Relaxed structures: SiSe2

A uniaxial stress strained SiSe2 along [11-20]. Positive strain is tensile. The atoms and the rest of the lattice relaxed, so that the only stress is the imposed one.

SiSe2 (P-3m1), relaxed in HSE06+D3 (VASP):
{"group": "P-3m1", "cell": {"a": 3.458, "c": 6.249}, "sites": [["Se", "2d", "1/3", "2/3", 0.2257], ["Si", "1a", 0, 0, 0]]}

SiSe2 (P-3m1), -1% uniaxial strain along [11-20], relaxed in HSE06+D3 (VASP):
{"group": "C2/m", "cell": {"a": 6.002, "b": 3.423, "c": 6.266, "beta": 90.01}, "sites": [["Se", "4i", 0.1666, 0.5, 0.2256], ["Si", "2a", 0, 0, 0]]}

SiSe2 (P-3m1), -1% uniaxial strain along [11-20], relaxed in rev-vdW-DF2 (VASP):
{"group": "C2/m", "cell": {"a": 6.081, "b": 3.468, "c": 6.125, "beta": 90.03}, "sites": [["Se", "4i", 0.1665, 0.5, 0.7638], ["Si", "2a", 0, 0, 0]]}

SiSe2 (P-3m1), -1% uniaxial strain along [11-20], relaxed in r2SCAN+D3(BJ) (VASP):
{"group": "C2/m", "cell": {"a": 6.037, "b": 3.443, "c": 6.161, "beta": 90.01}, "sites": [["Se", "4i", 0.1665, 0.5, 0.231], ["Si", "2a", 0, 0, 0]]}

SiSe2 (P-3m1), -2% uniaxial strain along [11-20], relaxed in HSE06+D3 (VASP):
{"group": "C2/m", "cell": {"a": 6.015, "b": 3.389, "c": 6.273, "beta": 90.01}, "sites": [["Se", "4i", 0.1665, 0.5, 0.2258], ["Si", "2a", 0, 0, 0]]}

SiSe2 (P-3m1), -2% uniaxial strain along [11-20], relaxed in rev-vdW-DF2 (VASP):
{"group": "C2/m", "cell": {"a": 6.093, "b": 3.433, "c": 6.139, "beta": 90.07}, "sites": [["Se", "4i", 0.1663, 0.5, 0.7639], ["Si", "2a", 0, 0, 0]]}

SiSe2 (P-3m1), -2% uniaxial strain along [11-20], relaxed in r2SCAN+D3(BJ) (VASP):
{"group": "C2/m", "cell": {"a": 6.049, "b": 3.408, "c": 6.172, "beta": 90.0}, "sites": [["Se", "4i", 0.1664, 0.5, 0.2311], ["Si", "2a", 0, 0, 0]]}

SiSe2 (P-3m1), -3% uniaxial strain along [11-20], relaxed in HSE06+D3 (VASP):
{"group": "C2/m", "cell": {"a": 6.026, "b": 3.354, "c": 6.277, "beta": 90.02}, "sites": [["Se", "4i", 0.1665, 0.5, 0.7738], ["Si", "2a", 0, 0, 0]]}

SiSe2 (P-3m1), -3% uniaxial strain along [11-20], relaxed in rev-vdW-DF2 (VASP):
{"group": "C2/m", "cell": {"a": 6.106, "b": 3.398, "c": 6.152, "beta": 90.13}, "sites": [["Se", "4i", 0.1662, 0.5, 0.7639], ["Si", "2a", 0, 0, 0]]}

SiSe2 (P-3m1), -3% uniaxial strain along [11-20], relaxed in r2SCAN+D3(BJ) (VASP):
{"group": "C2/m", "cell": {"a": 6.062, "b": 3.373, "c": 6.182, "beta": 90.03}, "sites": [["Se", "4i", 0.1662, 0.5, 0.7688], ["Si", "2a", 0, 0, 0]]}

SiSe2 (P-3m1), -3% uniaxial strain along [11-20], other dimensions held, relaxed in HSE06+D3 (VASP):
{"group": "C2/m", "cell": {"a": 5.989, "b": 3.354, "c": 6.256, "beta": 90.0}, "sites": [["Se", "4i", 0.1667, 0.5, 0.7728], ["Si", "2a", 0, 0, 0]]}

SiSe2 (P-3m1), -3% uniaxial strain along [11-20], other dimensions held, relaxed in rev-vdW-DF2 (VASP):
{"group": "C2/m", "cell": {"a": 6.067, "b": 3.398, "c": 6.109, "beta": 90.0}, "sites": [["Se", "4i", 0.1668, 0.5, 0.7621], ["Si", "2a", 0, 0, 0]]}

SiSe2 (P-3m1), -3% uniaxial strain along [11-20], other dimensions held, relaxed in r2SCAN+D3(BJ) (VASP):
{"group": "C2/m", "cell": {"a": 6.024, "b": 3.373, "c": 6.151, "beta": 90.0}, "sites": [["Se", "4i", 0.1665, 0.5, 0.7674], ["Si", "2a", 0, 0, 0]]}
